Relaxed point defects in As2O3 (P21)

Each is one defect in a periodic cell, named by the atoms that it adds and removes. Nearby atoms may have rearranged, and its site needn't be the most stable one. Unless it was free, the lattice is the bulk crystal's, which may come from another functional.

One interstitial Mg atom (As32MgO48, charge +1, atomic moments summing to 0.6 μB), loosely relaxed in r2SCAN+rVV10:
81
Lattice="-6.1242 0 -8.7242 8.2115 -9.0102 0.1352 -8.2115 -9.0102 -0.1352" pbc="T T T"
O -5.918 -16.603 -8.582
O -9.619 -13.708 -8.355
O -9.749 -9.116 -8.446
As -9.121 -10.784 -8.279
O -9.844 -4.629 -8.328
O -6.837 -3.709 -8.327
O -6.583 -12.054 -8.249
O -6.82 -7.852 -8.16
As -0.906 -6.448 -8.154
O -1.609 -9.143 -8.103
As -9.378 -6.336 -8.109
O -4.151 -4.159 -8.073
As -1.165 -10.873 -7.95
As -5.884 -13.62 -7.776
O -4.159 -8.431 -7.815
As -5.756 -5.039 -7.85
O -4.162 -13.158 -7.719
As -5.766 -9.211 -7.672
O -12.249 -9.091 -7.618
Mg -4.178 -2.222 -7.482
As 2.341 -9.032 -7.444
O -5.421 -2.324 -6.035
As -3.596 -11.439 -5.464
As -3.406 -6.983 -5.471
As -3.497 -15.926 -5.373
O -5.124 -7.473 -5.418
O -5.27 -12.052 -5.298
As -2.442 -2.347 -5.246
O 3.022 -7.507 -5.133
O -2.654 -12.89 -5.006
O -2.633 -8.507 -4.967
As 0.157 -13.974 -4.945
O -10.812 -8.351 -4.917
O -2.729 -4.061 -4.884
As -8.169 -9.485 -4.798
As 0.055 -9.541 -4.798
O -7.619 -7.792 -4.805
O 0.552 -12.271 -4.708
As 0.04 -5.095 -4.73
O -7.782 -12.361 -4.637
O 0.448 -7.797 -4.528
As 2.257 -11.659 -4.293
O -6.586 -5.517 -4.177
O -6.686 -10.091 -3.978
O 1.521 -10.036 -3.899
As -6.144 -7.229 -3.938
O 1.544 -5.584 -3.881
O -3.567 -15.089 -3.77
As -6.272 -11.829 -3.807
O -3.613 -10.699 -3.803
O -3.51 -6.285 -3.781
O -3.216 -1.694 -3.764
As 1.956 -7.319 -3.667
O -0.968 -14.219 -3.518
As -2.639 -13.613 -3.351
O -1.048 -9.807 -3.38
As -2.741 -9.22 -3.294
O -1.012 -5.294 -3.261
O -9.12 -9.407 -3.229
As -2.735 -4.798 -3.204
As 5.537 -9.106 -2.996
As -0.26 -15.739 -1.402
As -0.371 -11.36 -1.216
O -2.02 -15.534 -1.084
O -2.126 -10.842 -1.106
As -0.671 -7.181 -1.129
As -0.544 -2.578 -1.01
O -2.268 -6.383 -0.905
O 0.319 -14.183 -0.779
O -2.109 -1.788 -0.783
O 0.469 -5.84 -0.719
O 0.44 -9.882 -0.642
As 3.363 -4.212 -0.563
As -5.177 -8.598 -0.465
As 3.07 -13.094 -0.429
As 3.147 -8.599 -0.442
O 3.691 -6.882 -0.27
O -4.613 -11.458 -0.198
O 3.531 -11.373 -0.206
O -4.829 -6.894 -0.151
O 0.525 -1.408 -0.12

One interstitial C atom (As32CO48, charge +2), loosely relaxed in r2SCAN+rVV10:
81
Lattice="-6.1242 0 -8.7242 8.2115 -9.0102 0.1352 -8.2115 -9.0102 -0.1352" pbc="T T T"
O -9.72 -9.021 -8.542
O -9.606 -13.562 -8.435
O -6.357 -7.423 -8.425
As -9.222 -10.743 -8.346
O -1.475 -9.089 -8.263
O -9.869 -4.575 -8.287
O -6.629 -12.026 -8.159
O -6.381 -16.508 -8.063
As -1.082 -10.836 -8.067
As -9.492 -6.312 -8.101
As -0.98 -6.296 -8.088
O -6.478 -3.114 -8.019
O -4.153 -13.004 -7.672
As -5.76 -8.976 -7.691
O -12.234 -8.842 -7.679
O -3.889 -4.006 -7.661
As -5.859 -13.543 -7.631
O -4.025 -8.573 -7.634
As 2.411 -9.103 -7.399
As -5.532 -4.238 -7.077
O -5.035 -3.01 -5.577
As -3.429 -11.58 -5.528
As -3.428 -7.097 -5.461
As -3.439 -16.103 -5.409
O -5.191 -11.946 -5.433
As -3.192 -2.574 -5.406
O -5.16 -7.518 -5.308
O 3.058 -7.656 -5.109
O -2.727 -13.135 -4.995
O -10.814 -8.585 -5.034
O -2.639 -8.607 -4.984
As -8.123 -9.542 -4.943
As 0.078 -9.477 -4.869
As 0.243 -5.004 -4.857
As 0.062 -14.122 -4.834
O 0.577 -12.373 -4.783
O -2.628 -4.158 -4.774
O -7.65 -12.326 -4.743
O -7.725 -7.819 -4.657
O 0.483 -7.794 -4.35
O 1.59 -10.115 -4.051
O -6.619 -10.049 -4.077
O -6.631 -5.574 -4.099
O 1.725 -5.548 -4.083
As 1.992 -11.815 -3.858
As -6.104 -11.744 -3.896
O -3.507 -10.877 -3.837
As -6.204 -7.302 -3.833
O -3.508 -1.843 -3.808
O -3.444 -15.356 -3.75
As 2.078 -7.291 -3.659
O -3.376 -6.419 -3.696
O -9.184 -9.853 -3.489
O -0.986 -9.945 -3.504
O -0.957 -14.178 -3.354
As -2.714 -13.782 -3.298
As -2.696 -9.386 -3.315
As 5.534 -9.329 -3.108
As -2.862 -4.863 -3.122
O -0.894 -5.208 -3.046
C -0.229 -5.755 -1.941
O 0.706 -5.178 -1.445
As -1.06 -7.471 -1.29
As -0.321 -11.319 -1.089
O -2.023 -10.746 -1.081
As -0.315 -15.851 -1.031
O -2.062 -15.451 -0.987
As -0.35 -2.35 -0.982
O -2.424 -6.34 -0.913
O -2.093 -1.97 -0.936
O 0.354 -14.263 -0.558
O 0.501 -9.826 -0.556
O -4.539 -11.331 -0.536
As -5.205 -8.557 -0.509
As 3.246 -4.059 -0.469
O 0.329 -0.791 -0.489
As 3.051 -13.034 -0.399
As 3.168 -8.524 -0.396
O 3.57 -11.322 -0.266
O -4.906 -6.811 -0.19
O 3.627 -6.803 -0.182

One interstitial C atom (As32CO48, charge +4), loosely relaxed in r2SCAN+rVV10:
81
Lattice="-6.1242 0 -8.7242 8.2115 -9.0102 0.1352 -8.2115 -9.0102 -0.1352" pbc="T T T"
O -6.531 -10.05 -8.699
As -3.245 -9.099 -8.671
As -9.146 -11.483 -8.573
As -9.135 -6.867 -8.37
O -9.769 -5.185 -8.358
O -1.557 -5.161 -8.364
O -5.809 -16.099 -8.265
O -12.02 -9.071 -8.007
O -5.91 -6.909 -7.961
As -1.126 -6.854 -8
O -6.043 -2.398 -7.956
As -1.186 -11.38 -7.88
O -4.189 -13.843 -7.761
O -1.787 -9.689 -7.826
As -5.859 -14.311 -7.574
O -4.042 -4.331 -7.593
As -5.819 -4.138 -7.412
As 2.729 -8.835 -7.345
O -4.253 -8.903 -7.156
As -5.888 -8.278 -6.849
O -5.014 -15.966 -5.555
As -3.206 -15.976 -5.482
As -3.694 -11.37 -5.482
As -3.381 -6.71 -5.391
O -4.941 -2.944 -5.392
As -3.179 -2.519 -5.406
O -5.454 -11.631 -5.337
O -5.24 -7.269 -5.334
As 0.352 -9.461 -5.222
O -11.223 -8.641 -5.04
O -2.537 -8.202 -5.038
O -3.078 -12.974 -4.843
O 0.655 -7.728 -4.779
O -2.515 -4.06 -4.813
As 0.015 -13.829 -4.667
O 0.695 -12.219 -4.725
As 0.04 -4.917 -4.695
As -8.38 -9.394 -4.625
O -7.79 -7.675 -4.621
O -7.869 -12.206 -4.414
O 1.793 -9.956 -4.229
O -0.935 -10.003 -4.093
O -3.586 -10.448 -3.932
As 2.121 -7.155 -3.899
O 1.575 -5.46 -3.886
O -6.785 -5.443 -3.873
O -3.007 -15.352 -3.783
As 2.198 -11.637 -3.833
As -6.309 -11.627 -3.734
O -6.909 -9.912 -3.739
As -6.307 -7.157 -3.746
O -3.598 -6.16 -3.7
O -3.257 -1.87 -3.704
As -2.404 -9.169 -3.509
As -3.058 -13.675 -3.231
O -0.978 -5.336 -3.237
O -1.089 -13.562 -3.073
O -9.436 -9.182 -3.122
As -2.665 -4.725 -3.12
As 5.152 -9.198 -3.044
O 0.345 -9.031 -1.942
As -0.445 -12.528 -1.634
O -2.034 -11.795 -1.387
As -0.52 -16.559 -1.264
C -0.048 -9.546 -0.976
O -1.861 -6.688 -1.021
As -0.121 -6.294 -0.985
O -2.191 -16.285 -0.902
As -0.462 -2.123 -0.931
As -4.896 -9.11 -0.849
O -2.208 -2.125 -0.754
O -4.359 -7.421 -0.71
O -4.571 -11.941 -0.624
O -0.475 -13.871 -0.467
As 3.134 -13.65 -0.43
O -0.201 -4.596 -0.412
As 3.005 -4.604 -0.4
O -0.19 -0.211 -0.429
O 3.512 -11.935 -0.113
O -3.383 -9.745 -0.117
O 3.47 -7.417 -0.011

One interstitial C atom (As32CO48), loosely relaxed in r2SCAN+rVV10:
81
Lattice="-6.1242 0 -8.7242 8.2115 -9.0102 0.1352 -8.2115 -9.0102 -0.1352" pbc="T T T"
O -9.698 -9.049 -8.399
O -9.656 -13.602 -8.347
O -1.546 -9.087 -8.314
O -9.783 -4.561 -8.342
O -6.538 -16.719 -8.156
O -6.69 -12.323 -8.168
As -9.231 -10.766 -8.182
O -6.567 -3.273 -8.179
As -1.1 -10.817 -8.127
As -9.371 -6.282 -8.09
As -1.036 -6.338 -8.095
O -6.738 -7.966 -8.009
O -4.103 -13.014 -7.801
O -12.245 -8.647 -7.795
O -4.083 -8.471 -7.779
O -4.01 -4.169 -7.774
As -5.727 -13.747 -7.682
As -5.697 -4.727 -7.598
As -5.647 -9.307 -7.541
As 2.478 -9.207 -7.471
As -3.495 -11.452 -5.456
As -3.514 -15.962 -5.395
O -5.194 -12.011 -5.361
As -3.46 -6.919 -5.423
As -3.469 -2.388 -5.414
O -5.164 -7.466 -5.323
O -5.167 -2.933 -5.306
O 3.069 -7.673 -5.083
O -10.758 -8.367 -5.019
As 0.019 -4.948 -5.034
O -2.636 -12.937 -4.945
As 0.055 -9.583 -4.872
As -8.104 -9.511 -4.931
O -2.644 -8.429 -4.93
O -2.633 -3.889 -4.918
As 0.124 -14.033 -4.825
O -7.763 -12.269 -4.749
O -7.677 -7.794 -4.661
O 0.44 -7.84 -4.723
O 0.509 -12.307 -4.537
O 1.58 -5.554 -4.386
O -6.634 -10.077 -4.053
O -6.632 -5.542 -4.029
As -6.238 -11.821 -3.885
O 1.527 -10.039 -3.931
O -3.59 -15.154 -3.764
O -3.577 -10.69 -3.807
As -6.174 -7.262 -3.826
As 1.862 -7.221 -3.807
O -3.548 -6.156 -3.767
O -3.517 -1.622 -3.77
As 2.003 -11.746 -3.696
O -0.982 -5.375 -3.572
O -9.178 -9.749 -3.49
O -1 -14.301 -3.425
O -1.028 -9.811 -3.438
As -2.678 -13.689 -3.288
As -2.704 -9.212 -3.288
As -2.615 -4.706 -3.297
As 5.56 -9.156 -3.111
O 0.995 -5.246 -1.681
As -0.384 -15.972 -1.087
As -0.395 -2.439 -1.067
O -2.057 -15.355 -0.97
As -0.414 -11.489 -1.042
As -0.715 -7.41 -1.008
O -2.066 -1.821 -0.953
O -2.062 -10.806 -0.941
O -2.044 -6.229 -0.707
C 0.479 -5.754 -0.717
O 0.503 -14.499 -0.606
As -5.075 -8.564 -0.551
As 3.14 -13.076 -0.495
O 0.536 -10.089 -0.455
As 3.127 -8.524 -0.505
As 3.257 -4.043 -0.457
O 0.488 -0.983 -0.523
O 3.598 -11.346 -0.369
O -4.647 -6.827 -0.377
O -4.591 -11.318 -0.314
O 3.613 -6.806 -0.318

One interstitial C atom (As32CO48, charge -2), loosely relaxed in r2SCAN+rVV10:
81
Lattice="-6.1242 0 -8.7242 8.2115 -9.0102 0.1352 -8.2115 -9.0102 -0.1352" pbc="T T T"
O -9.691 -13.665 -8.464
O -9.759 -9.183 -8.387
O -9.739 -4.67 -8.38
O -6.605 -12.266 -8.35
As -9.271 -10.908 -8.267
O -6.638 -7.78 -8.257
As -9.251 -6.393 -8.278
O -6.613 -16.807 -8.226
O -6.577 -3.301 -8.172
O -1.527 -9.172 -8.132
As -1.016 -6.376 -8.11
As -1.055 -10.894 -8.012
O -12.269 -8.595 -7.904
O -4.08 -13.138 -7.773
O -4.01 -4.184 -7.807
As -5.776 -13.708 -7.736
As -5.783 -9.245 -7.713
O -4.105 -8.626 -7.731
As -5.697 -4.77 -7.664
As 2.488 -9.234 -7.511
As -3.423 -2.599 -5.573
As -3.432 -16.008 -5.494
As -3.516 -6.998 -5.461
O -5.046 -3.268 -5.463
O -5.148 -16.379 -5.379
O -5.234 -11.958 -5.404
As -3.518 -11.432 -5.425
O -5.238 -7.522 -5.383
O -10.941 -8.578 -5.131
O -2.715 -12.975 -4.967
As -8.234 -9.593 -4.97
O -2.514 -4.05 -5.038
As 0.07 -14.02 -4.865
O -2.738 -8.49 -4.921
As 0.086 -5.036 -4.918
O -7.843 -12.245 -4.846
As 0.169 -9.459 -4.832
O -7.788 -7.853 -4.791
O 0.592 -12.339 -4.741
O 0.567 -7.725 -4.458
O -6.732 -10.091 -4.118
C 1.741 -10.046 -4.067
O -6.696 -5.624 -4.129
O 1.597 -5.349 -4.137
As -6.327 -11.861 -3.95
As -6.293 -7.349 -3.924
O -3.476 -1.877 -3.892
O -3.328 -15.304 -3.815
As 2.085 -11.853 -3.792
O -3.57 -10.753 -3.762
O -3.562 -6.207 -3.825
As 2.115 -7.276 -3.621
O -9.27 -9.737 -3.494
O -0.951 -14.093 -3.355
O -0.969 -5.296 -3.415
As -2.657 -4.727 -3.357
As -2.697 -13.721 -3.313
O 2.427 -9.135 -3.287
O -1.094 -9.617 -3.22
As 5.387 -9.322 -3.212
As -2.781 -9.196 -3.227
As -0.429 -11.398 -1.249
As -0.395 -6.966 -1.166
As -0.393 -16.014 -1.13
As -0.417 -2.486 -1.07
O -2.07 -15.407 -1.014
O -2.108 -10.819 -1.01
O -2.071 -6.328 -1.022
O -2.072 -1.841 -0.889
O 0.508 -14.569 -0.61
O 0.497 -10 -0.629
As -5.061 -8.644 -0.63
O 0.497 -5.53 -0.593
As 3.16 -13.126 -0.472
O -4.602 -11.435 -0.481
O -4.582 -6.921 -0.486
As 3.18 -4.158 -0.54
O 0.51 -1.055 -0.549
As 3.171 -8.66 -0.415
O 3.622 -11.406 -0.251
O 3.625 -6.922 -0.244

One interstitial C atom (As32CO48, charge -1, atomic moments summing to 0.6 μB), loosely relaxed in r2SCAN+rVV10:
81
Lattice="-6.1242 0 -8.7242 8.2115 -9.0102 0.1352 -8.2115 -9.0102 -0.1352" pbc="T T T"
O -9.705 -13.662 -8.443
O -9.74 -9.18 -8.432
O -9.735 -4.671 -8.381
O -6.616 -12.308 -8.278
As -9.25 -10.903 -8.302
O -6.643 -7.805 -8.253
As -9.253 -6.394 -8.27
O -6.626 -16.833 -8.205
O -1.537 -9.166 -8.189
O -6.618 -3.333 -8.196
As -1.033 -6.375 -8.099
As -1.066 -10.888 -8.046
O -12.267 -8.612 -7.896
O -4.031 -4.135 -7.824
As -5.754 -13.753 -7.686
O -4.072 -13.148 -7.745
As -5.769 -9.252 -7.684
O -4.097 -8.62 -7.716
As -5.697 -4.774 -7.686
As 2.491 -9.252 -7.503
As -3.397 -2.573 -5.551
As -3.521 -6.991 -5.47
O -5.077 -3.136 -5.478
O -5.159 -16.337 -5.355
As -3.427 -15.989 -5.447
O -5.228 -11.948 -5.395
As -3.505 -11.458 -5.449
O -5.227 -7.541 -5.37
O -10.963 -8.566 -5.092
As -8.254 -9.554 -4.98
O -2.699 -8.486 -4.963
O -2.576 -4.075 -5.029
As 0.052 -14.013 -4.867
O -2.713 -12.985 -4.946
As 0.113 -9.407 -4.859
As 0.033 -4.993 -4.938
O -7.833 -12.234 -4.842
O -7.794 -7.824 -4.805
O 0.575 -12.322 -4.689
O 0.542 -7.697 -4.497
O -6.687 -5.607 -4.166
O 1.563 -5.372 -4.166
O -6.733 -10.054 -4.148
As -6.324 -11.801 -3.95
C 1.707 -10.063 -3.974
As -6.299 -7.334 -3.926
O -3.44 -1.888 -3.864
O -3.37 -15.284 -3.768
As 2.11 -11.922 -3.796
O -3.538 -10.73 -3.788
O -3.551 -6.24 -3.813
As 2.066 -7.135 -3.67
O -9.257 -9.708 -3.482
O -0.951 -14.13 -3.355
O -0.998 -9.715 -3.392
O 2.468 -9.182 -3.372
O -0.975 -5.278 -3.426
As -2.689 -13.714 -3.281
As -2.703 -9.214 -3.298
As -2.678 -4.745 -3.338
As 5.399 -9.322 -3.172
As -0.377 -11.473 -1.165
As -0.404 -6.989 -1.151
As -0.399 -16.027 -1.104
As -0.425 -2.495 -1.078
O -2.067 -15.397 -0.99
O -2.05 -10.841 -1.033
O -2.068 -6.335 -1.015
O -2.082 -1.849 -0.922
O 0.514 -14.592 -0.568
O 0.526 -10.048 -0.583
As -5.067 -8.637 -0.63
O 0.513 -5.56 -0.597
As 3.154 -13.142 -0.461
O -4.577 -11.433 -0.516
O -4.59 -6.917 -0.47
As 3.183 -4.154 -0.543
O 0.506 -1.074 -0.526
As 3.146 -8.638 -0.427
O 3.608 -11.417 -0.266
O 3.612 -6.908 -0.25

One interstitial C atom (As32CO48, charge +3, atomic moments summing to 0.6 μB), relaxed in r2SCAN+rVV10:
81
Lattice="-6.1242 0 -8.7242 8.2115 -9.0102 0.1352 -8.2115 -9.0102 -0.1352" pbc="T T T"
As -9.237 -6.794 -8.549
O -9.768 -5.093 -8.489
As -9.136 -11.231 -8.375
O -9.749 -9.55 -8.449
O -5.667 -7.015 -8.268
O -5.945 -11.58 -8.207
As -1.006 -11.281 -8.239
O -1.532 -9.575 -8.21
As -0.887 -6.778 -8.151
O -1.404 -5.062 -8.242
O -5.929 -16.103 -8.109
O -12.288 -9.089 -7.828
As -6.439 -5.475 -7.776
O -4.052 -13.464 -7.674
As -5.842 -13.325 -7.699
O -4.031 -8.964 -7.603
As -5.791 -8.741 -7.645
O -6.306 -2.816 -7.451
As 2.364 -8.798 -7.44
O -4.956 -4.561 -7.026
C -5.382 -3.316 -6.804
O -4.823 -2.687 -5.777
As -3.465 -6.892 -5.559
As -3.386 -11.495 -5.481
As -3.022 -2.299 -5.517
O -5.138 -11.935 -5.386
O -5.195 -7.378 -5.421
O -5.044 -16.52 -5.316
As -3.344 -15.93 -5.328
O -2.636 -8.323 -4.907
O -2.446 -3.879 -4.942
As -0.012 -14.009 -4.761
O -2.628 -12.974 -4.832
As -8.057 -9.519 -4.833
As -0.014 -9.406 -4.834
O -10.682 -8.386 -4.83
As 0.202 -4.977 -4.844
O -7.641 -12.299 -4.611
O -7.674 -7.81 -4.637
O 0.58 -7.733 -4.646
O 0.325 -12.248 -4.367
O -6.663 -5.484 -4.121
O -6.58 -10.051 -3.986
O -3.499 -10.655 -3.876
O 1.47 -10.012 -3.897
As -6.136 -7.177 -3.87
O -3.605 -6.035 -3.941
O 1.641 -5.538 -3.943
O -3.45 -1.686 -3.896
As -6.052 -11.784 -3.847
O -3.586 -15.16 -3.714
As 2.091 -7.287 -3.739
O -1.021 -14.371 -3.336
As 1.576 -11.639 -3.303
O -1.019 -9.54 -3.339
As -2.778 -9.141 -3.288
O -1.015 -5.24 -3.302
As -2.808 -4.608 -3.322
As -2.698 -13.7 -3.161
O -9.171 -9.765 -3.227
As 5.44 -9.216 -3.007
As -0.478 -6.37 -1.836
As -0.405 -1.789 -1.484
O -2.179 -6.701 -1.419
O -1.959 -11.151 -1.156
O -2.107 -2.162 -1.2
O -1.957 -15.773 -1.059
As -0.167 -15.616 -1.115
As -0.197 -10.966 -1.115
O -0.229 -4.93 -0.753
O -0.008 -13.869 -0.676
O 0.029 -9.27 -0.65
As -5.137 -9.079 -0.594
O -4.646 -7.341 -0.553
As 3.365 -4.578 -0.618
O -0.216 -0.319 -0.553
As 3.072 -13.511 -0.453
O -4.479 -11.838 -0.481
O 3.64 -11.807 -0.396
As 3.145 -8.972 -0.371
O 3.738 -7.29 -0.296

One interstitial F atom (As32FO48, charge -1), loosely relaxed in r2SCAN+rVV10:
81
Lattice="-6.1242 0 -8.7242 8.2115 -9.0102 0.1352 -8.2115 -9.0102 -0.1352" pbc="T T T"
O -9.779 -9.146 -8.628
O -9.729 -13.647 -8.544
O -9.744 -4.731 -8.372
As -9.281 -10.852 -8.283
O -1.456 -9.175 -8.294
As -9.312 -6.485 -8.273
O -6.633 -16.822 -8.15
As -1.059 -6.343 -8.209
O -6.64 -12.362 -8.122
As -1.048 -10.896 -8.065
O -6.447 -7.675 -8.081
O -6.639 -3.325 -8.122
O -12.27 -8.637 -7.864
O -3.951 -8.553 -7.772
O -4.032 -4.049 -7.808
O -4.054 -13.144 -7.653
As -5.659 -4.753 -7.651
As -5.728 -13.778 -7.577
As -5.671 -9.21 -7.517
F -7.72 -9.805 -7.431
As 2.479 -9.247 -7.447
As -3.432 -6.945 -5.455
As -3.432 -15.946 -5.396
As -3.493 -11.421 -5.437
As -3.413 -2.426 -5.414
O -5.173 -12.017 -5.272
O -5.117 -7.531 -5.331
O -5.108 -3.002 -5.298
O 3.08 -7.493 -5.16
As 0.107 -14.029 -4.905
O -2.577 -12.871 -4.922
O -10.808 -8.397 -4.944
O -2.551 -8.404 -4.918
O -2.557 -3.912 -4.909
As -8.248 -9.563 -4.836
As 0.12 -9.534 -4.83
O -7.696 -7.845 -4.803
As 0.097 -5.029 -4.818
O -7.718 -12.322 -4.664
O 0.545 -12.312 -4.626
O 0.542 -7.812 -4.57
O -6.624 -5.575 -4.182
O -6.692 -10.063 -4.04
O 1.602 -10.073 -3.949
As -6.224 -7.305 -3.914
O 1.583 -5.555 -3.937
O -3.534 -15.113 -3.786
As -6.224 -11.775 -3.811
O -3.541 -10.629 -3.798
O -3.525 -6.165 -3.809
O -3.454 -1.684 -3.751
As 2.022 -11.803 -3.723
As 2.024 -7.27 -3.696
O -0.947 -14.278 -3.453
O -0.955 -9.781 -3.394
O -0.973 -5.293 -3.376
As -2.62 -13.658 -3.28
O -9.196 -9.569 -3.257
As -2.639 -9.182 -3.268
As -2.66 -4.705 -3.267
As 5.488 -9.17 -3.021
As -0.333 -16.021 -1.046
O -1.992 -15.372 -1.031
As -0.367 -11.491 -0.991
O -2.07 -10.984 -1.015
As -0.341 -7.019 -1.015
As -0.403 -2.526 -1.016
O -2.096 -1.969 -0.957
O -2.047 -6.434 -0.947
O -4.636 -11.397 -0.674
As -5.165 -8.639 -0.684
O 0.481 -5.486 -0.584
As 3.135 -4.08 -0.6
O 0.555 -14.588 -0.469
As 3.181 -8.662 -0.489
O -4.644 -6.917 -0.537
O 3.689 -6.934 -0.47
O 0.454 -1.065 -0.461
As 3.136 -13.164 -0.4
O 0.498 -10.047 -0.418
O 3.601 -11.441 -0.219

One interstitial F atom (As32FO48, charge +1), loosely relaxed in r2SCAN+rVV10:
81
Lattice="-6.1242 0 -8.7242 8.2115 -9.0102 0.1352 -8.2115 -9.0102 -0.1352" pbc="T T T"
O -6.564 -3.264 -8.498
O -9.711 -9.147 -8.36
O -9.704 -4.649 -8.361
O -9.632 -13.681 -8.268
O -6.578 -16.759 -8.168
O -6.584 -12.267 -8.158
As -9.186 -10.843 -8.185
O -1.517 -9.148 -8.169
O -6.626 -7.84 -8.223
As -9.278 -6.371 -8.18
As -5.605 -4.601 -8.215
As -1.002 -10.86 -8.11
As -0.983 -6.435 -8.002
O -12.26 -8.667 -7.87
O -4.027 -13.119 -7.701
O -4.059 -8.631 -7.66
O -4.024 -4.255 -7.739
As -5.708 -13.724 -7.613
As -5.719 -9.279 -7.62
As 2.475 -9.237 -7.562
F -6.382 -5.343 -6.887
As -3.462 -15.923 -5.415
As -3.444 -11.407 -5.397
As -3.512 -6.895 -5.403
O -5.179 -2.97 -5.368
As -3.488 -2.394 -5.437
O -5.164 -11.918 -5.344
O -5.2 -7.47 -5.273
O 3.067 -7.513 -5.185
O -10.793 -8.383 -5.032
As -8.149 -9.501 -4.904
O -2.634 -8.365 -4.876
As 0.086 -5.009 -4.852
O -2.606 -3.861 -4.916
O -2.645 -12.904 -4.838
As 0.042 -9.514 -4.845
As -0.015 -14.033 -4.733
O -7.701 -12.296 -4.714
O -7.732 -7.791 -4.659
O 0.476 -12.311 -4.624
O 0.504 -7.792 -4.649
O -6.683 -10.053 -4.008
O 1.538 -10.052 -4.002
O -6.72 -5.534 -4.015
O 1.572 -5.55 -3.988
As -6.199 -11.773 -3.867
O -3.543 -15.17 -3.758
As 1.973 -11.779 -3.769
O -3.544 -10.63 -3.756
As 1.981 -7.28 -3.752
As -6.236 -7.244 -3.802
O -3.585 -6.094 -3.767
O -3.569 -1.618 -3.797
O -9.234 -9.711 -3.436
O -0.987 -9.702 -3.361
O -0.995 -5.268 -3.412
As -2.673 -4.641 -3.276
O -1.027 -14.146 -3.216
As -2.747 -13.672 -3.2
As -2.688 -9.146 -3.245
As 5.465 -9.141 -3.123
As -0.445 -2.193 -1.416
As -0.384 -15.951 -1.076
As -0.359 -11.489 -1.067
As -0.535 -7.174 -1.149
O -2.104 -1.714 -1.055
O -2.081 -15.393 -0.92
O -2.02 -10.824 -0.936
O -2.072 -6.352 -0.946
O -7.712 -9.92 -0.811
O 0.596 -5.71 -0.77
As -5.036 -8.627 -0.585
O 0.496 -14.506 -0.521
O 0.562 -10.054 -0.523
As 3.395 -4.161 -0.475
As 3.172 -13.124 -0.43
O -4.519 -11.45 -0.384
As 3.158 -8.605 -0.382
O -4.606 -6.898 -0.379
O 3.645 -11.397 -0.25
O 3.63 -6.884 -0.156

One interstitial F atom (As32FO48, atomic moments summing to 0.8 μB), loosely relaxed in r2SCAN+rVV10:
81
Lattice="-6.1242 0 -8.7242 8.2115 -9.0102 0.1352 -8.2115 -9.0102 -0.1352" pbc="T T T"
O -9.707 -13.651 -8.466
O -9.731 -9.173 -8.46
O -9.712 -4.676 -8.358
As -9.291 -10.905 -8.265
As -9.24 -6.408 -8.266
O -6.595 -16.782 -8.163
O -1.431 -9.163 -8.24
O -6.441 -7.628 -8.229
O -6.607 -12.34 -8.148
As -1 -6.348 -8.149
O -6.604 -3.263 -8.141
As -1.022 -10.905 -8.038
O -12.248 -8.606 -7.86
O -4.026 -4.074 -7.797
As -5.662 -9.098 -7.704
O -3.933 -8.563 -7.745
As -5.686 -4.72 -7.685
As -5.707 -13.778 -7.593
O -4.031 -13.156 -7.646
As 2.499 -9.22 -7.467
F -7.303 -9.82 -7.155
As -3.498 -6.987 -5.486
As -3.424 -15.956 -5.371
As -3.504 -11.432 -5.417
O -5.182 -7.624 -5.381
As -3.424 -2.446 -5.423
O -5.207 -11.984 -5.302
O -5.129 -2.995 -5.344
O 3.067 -7.45 -5.194
As 0.063 -14.049 -4.898
O -2.631 -12.903 -4.89
O -10.865 -8.444 -4.922
O -2.592 -8.429 -4.937
O -2.603 -3.959 -4.944
As -8.331 -9.582 -4.836
As 0.111 -9.564 -4.83
O -7.776 -7.867 -4.821
As 0.067 -5.067 -4.823
O -7.757 -12.355 -4.685
O 0.534 -12.338 -4.645
O 0.539 -7.84 -4.588
O -6.65 -5.622 -4.226
O -6.761 -10.077 -4.079
O 1.584 -10.104 -3.935
As -6.283 -7.359 -3.95
O 1.541 -5.577 -3.914
As -6.269 -11.782 -3.841
As 2.017 -11.836 -3.752
O -3.566 -10.646 -3.774
O -3.605 -6.206 -3.844
O -3.533 -15.15 -3.747
As 2.019 -7.29 -3.721
O -3.467 -1.741 -3.744
O -0.957 -14.266 -3.414
O -0.978 -9.787 -3.396
O -1.032 -5.335 -3.4
As -2.662 -9.185 -3.281
As -2.727 -4.745 -3.304
As -2.643 -13.68 -3.246
O -9.237 -9.58 -3.236
As 5.438 -9.213 -3.003
As -0.348 -6.88 -1.175
As -0.318 -15.993 -1.065
O -1.991 -15.358 -1.003
As -0.38 -11.519 -1.022
O -2.043 -10.906 -0.975
O -2.045 -6.345 -1.004
As -0.395 -2.468 -1.048
O -2.097 -1.929 -0.944
O 0.493 -5.404 -0.651
O -4.589 -11.409 -0.558
As -5.075 -8.628 -0.619
O 0.566 -14.549 -0.502
O 0.54 -10.053 -0.462
As 3.269 -8.656 -0.487
O -4.577 -6.908 -0.469
As 3.167 -4.121 -0.541
O 0.48 -1.015 -0.497
As 3.157 -13.131 -0.391
O 3.709 -6.927 -0.388
O 3.607 -11.405 -0.189
